Relaxed structures: Pm-3m TmTl(100) on Ibam SiS2(010)

9 cells of TmTl(100) on 4 of SiS2(010), with [001] along [001]; the film is strained by +0.3% and −0.7% in the plane and +0.4% along its normal. The learned potential PET-MAD placed the film on the substrate, for up to three pairs of terminations. DFT then relaxed up to 6 Å on each side of the interface, with the rest of the substrate held and the rest of the film rigid, and the same atoms of each slab alone.

The interface (64 S, 32 Si, 36 Tl and 36 Tm atoms), relaxed in r2SCAN+rVV10:
168
Lattice="11.0491 0 0 0 11.1591 0 0 0 46.08" pbc="T T F"
S 2.76 1.646 6.937
S 8.285 1.646 6.937
S 5.522 3.941 6.941
S 11.046 3.941 6.941
S 2.76 7.226 6.937
S 8.285 7.226 6.937
S 5.522 9.521 6.941
S 11.046 9.521 6.941
Si 1.379 2.792 8.09
Si 4.141 2.793 8.091
Si 6.903 2.792 8.09
Si 9.665 2.793 8.091
Si 1.379 8.371 8.09
Si 4.141 8.373 8.091
Si 6.903 8.371 8.09
Si 9.665 8.373 8.091
S 5.522 1.631 9.227
S 11.047 1.631 9.227
S 2.759 3.947 9.232
S 8.284 3.947 9.232
S 5.522 7.211 9.227
S 11.047 7.211 9.227
S 2.759 9.527 9.232
S 8.284 9.527 9.232
S 2.762 1.167 11.801
S 8.287 1.167 11.801
S 0 4.412 11.801
S 5.524 4.412 11.801
S 2.762 6.747 11.801
S 8.287 6.747 11.801
S 0 9.992 11.801
S 5.524 9.992 11.801
Si 1.381 0 12.929
Si 4.143 0 12.929
Si 6.906 0 12.929
Si 9.668 0 12.929
Si 1.381 5.58 12.929
Si 4.143 5.58 12.929
Si 6.906 5.58 12.929
Si 9.668 5.58 12.929
S 0 1.167 14.057
S 5.524 1.167 14.057
S 2.762 4.412 14.057
S 8.287 4.412 14.057
S 0 6.747 14.057
S 5.524 6.747 14.057
S 2.762 9.992 14.057
S 8.287 9.992 14.057
S 2.762 1.623 16.547
S 8.287 1.623 16.547
S 0 3.957 16.547
S 5.524 3.957 16.547
S 2.762 7.202 16.547
S 8.287 7.202 16.547
S 0 9.537 16.547
S 5.524 9.537 16.547
Si 1.381 2.79 17.676
Si 4.143 2.79 17.676
Si 6.906 2.79 17.676
Si 9.668 2.79 17.676
Si 1.381 8.369 17.676
Si 4.143 8.369 17.676
Si 6.906 8.369 17.676
Si 9.668 8.369 17.676
S 0 1.623 18.804
S 5.524 1.623 18.804
S 2.762 3.957 18.804
S 8.287 3.957 18.804
S 0 7.202 18.804
S 5.524 7.202 18.804
S 2.762 9.537 18.804
S 8.287 9.537 18.804
S 2.812 0.476 21.163
S 5.757 9.911 21.367
S 0.581 5.639 21.619
S 8.233 6.587 21.766
S 10.967 10.138 21.834
S 8.004 1.262 22.227
Si 1.192 0.619 22.473
S 0.185 2.399 22.591
Si 4.218 10.833 22.626
S 5.158 5.07 22.825
Si 9.224 10.77 22.817
Si 9.924 5.996 22.862
Si 6.968 10.47 23.01
S 3.2 7.779 23.196
Si 1.655 6.421 23.286
S 4.872 1.651 23.363
Si 6.915 6.035 23.478
S 10.994 7.507 24.142
S 9.575 4.593 24.512
S 1.854 0.275 24.595
S 2.01 4.645 24.613
Tm 7.079 1.704 24.749
S 6.126 7.834 24.748
S 9.499 0.215 24.944
Si 5.799 4.144 24.874
Tm 0.15 2.429 25.199
Tm 3.894 9.668 25.166
Tm 4.072 6.167 25.341
Tm 3.635 2.383 25.538
Tm 0.242 9.598 25.909
Tm 7.591 9.654 25.868
Tm 7.672 5.797 26.042
Tm 0.208 5.86 26.248
Tl 5.604 0.356 27.326
Tl 2.331 7.861 27.421
Tl 9.386 7.813 27.69
Tl 2.135 0.25 27.79
Tl 9.457 3.709 27.781
Tl 5.647 3.973 27.791
Tl 2.033 3.903 27.902
Tl 9.464 0.228 28.028
Tl 5.737 7.697 27.96
Tm 7.462 2.036 29.448
Tm 7.645 5.768 29.548
Tm 3.778 5.883 29.493
Tm 0.254 2.033 29.614
Tm 3.98 2.04 29.556
Tm 0.218 5.891 29.641
Tm 0.315 9.421 29.567
Tm 3.964 9.601 29.557
Tm 7.524 9.595 29.599
Tl 2.071 0.217 31.478
Tl 5.754 0.217 31.478
Tl 9.437 0.217 31.478
Tl 2.071 3.936 31.478
Tl 5.754 3.936 31.478
Tl 9.437 3.936 31.478
Tl 2.071 7.656 31.478
Tl 5.754 7.656 31.478
Tl 9.437 7.656 31.478
Tm 0.23 2.076 33.34
Tm 3.913 2.076 33.34
Tm 7.596 2.076 33.34
Tm 0.23 5.796 33.34
Tm 3.913 5.796 33.34
Tm 7.596 5.796 33.34
Tm 0.23 9.516 33.34
Tm 3.913 9.516 33.34
Tm 7.596 9.516 33.34
Tl 2.078 0.221 35.306
Tl 5.761 0.221 35.306
Tl 9.444 0.221 35.306
Tl 2.078 3.941 35.306
Tl 5.761 3.941 35.306
Tl 9.444 3.941 35.306
Tl 2.078 7.661 35.306
Tl 5.761 7.661 35.306
Tl 9.444 7.661 35.306
Tm 0.23 2.077 37.18
Tm 3.913 2.077 37.18
Tm 7.597 2.077 37.18
Tm 0.23 5.796 37.18
Tm 3.913 5.796 37.18
Tm 7.597 5.796 37.18
Tm 0.23 9.516 37.18
Tm 3.913 9.516 37.18
Tm 7.597 9.516 37.18
Tl 2.072 0.214 38.945
Tl 5.755 0.214 38.945
Tl 9.438 0.214 38.945
Tl 2.072 3.933 38.945
Tl 5.755 3.933 38.945
Tl 9.438 3.933 38.945
Tl 2.072 7.653 38.945
Tl 5.755 7.653 38.945
Tl 9.438 7.653 38.945

The strained slab of Pm-3m TmTl(100) alone (36 Tl and 36 Tm atoms), relaxed in r2SCAN+rVV10:
72
Lattice="11.0491 0 0 0 11.1591 0 0 0 26.88" pbc="T T F"
Tm 0.141 2.027 7.049
Tm 0.142 9.469 7.049
Tm 3.826 9.469 7.049
Tm 3.827 2.027 7.05
Tm 7.511 2.026 7.05
Tm 0.144 5.747 7.051
Tm 3.826 5.748 7.051
Tm 7.512 5.745 7.052
Tm 7.512 9.467 7.05
Tl 1.985 0.169 8.789
Tl 5.669 0.168 8.789
Tl 9.352 0.168 8.793
Tl 1.985 3.887 8.788
Tl 5.669 3.887 8.789
Tl 9.352 3.887 8.792
Tl 1.985 7.609 8.788
Tl 5.669 7.608 8.786
Tl 9.352 7.608 8.79
Tm 0.144 2.027 10.717
Tm 3.827 2.027 10.716
Tm 7.509 2.029 10.717
Tm 0.144 5.747 10.717
Tm 3.826 5.747 10.716
Tm 7.509 5.749 10.717
Tm 0.145 9.466 10.717
Tm 3.827 9.466 10.716
Tm 7.509 9.467 10.717
Tl 1.986 0.168 12.606
Tl 5.669 0.168 12.606
Tl 9.352 0.168 12.606
Tl 1.986 3.888 12.606
Tl 5.669 3.888 12.606
Tl 9.352 3.888 12.606
Tl 1.986 7.607 12.606
Tl 5.669 7.607 12.606
Tl 9.352 7.607 12.606
Tm 0.144 2.028 14.468
Tm 3.827 2.028 14.468
Tm 7.51 2.028 14.468
Tm 0.144 5.747 14.468
Tm 3.827 5.747 14.468
Tm 7.51 5.747 14.468
Tm 0.144 9.467 14.468
Tm 3.827 9.467 14.468
Tm 7.51 9.467 14.468
Tl 1.992 0.172 16.434
Tl 5.675 0.172 16.434
Tl 9.358 0.172 16.434
Tl 1.992 3.892 16.434
Tl 5.675 3.892 16.434
Tl 9.358 3.892 16.434
Tl 1.992 7.612 16.434
Tl 5.675 7.612 16.434
Tl 9.358 7.612 16.434
Tm 0.145 2.028 18.308
Tm 3.828 2.028 18.308
Tm 7.511 2.028 18.308
Tm 0.145 5.748 18.308
Tm 3.828 5.748 18.308
Tm 7.511 5.748 18.308
Tm 0.145 9.467 18.308
Tm 3.828 9.467 18.308
Tm 7.511 9.467 18.308
Tl 1.987 0.165 20.073
Tl 5.67 0.165 20.073
Tl 9.353 0.165 20.073
Tl 1.987 3.885 20.073
Tl 5.67 3.885 20.073
Tl 9.353 3.885 20.073
Tl 1.987 7.604 20.073
Tl 5.67 7.604 20.073
Tl 9.353 7.604 20.073
